Relaxed surfaces of BaZnBi2 (I4/mmm)

Miller indices refer to the conventional cell with roughly a = 4.7 Å, c = 24.3 Å. A slab's termination, or an adsorbate's site, needn't be the most stable one. Unless it was free, the lattice is the bulk crystal's, which may come from another functional.

A (001) slab (4 Ba, 8 Bi and 4 Zn atoms), relaxed in r2SCAN+rVV10 with the first 4 atoms held:
16
Lattice="4.6078 0 0 0 9.2156 0 0 0 27.7059" pbc="T T F"
Bi 0 0 12.664
Bi 0 4.608 12.664
Ba 2.304 2.304 14.109
Ba 2.304 6.912 14.109
Ba 0 9.212 8.493
Bi 2.304 2.417 9.344
Bi 2.304 6.783 9.319
Zn 0 2.363 10.975
Zn 2.304 4.615 11.016
Zn 0 6.858 10.971
Zn 2.304 9.194 10.998
Bi 2.304 4.711 16.738
Bi 0 1.676 16.825
Bi 2.304 8.843 17.162
Bi 0 5.736 18.415
Ba 2.304 2.563 19.258
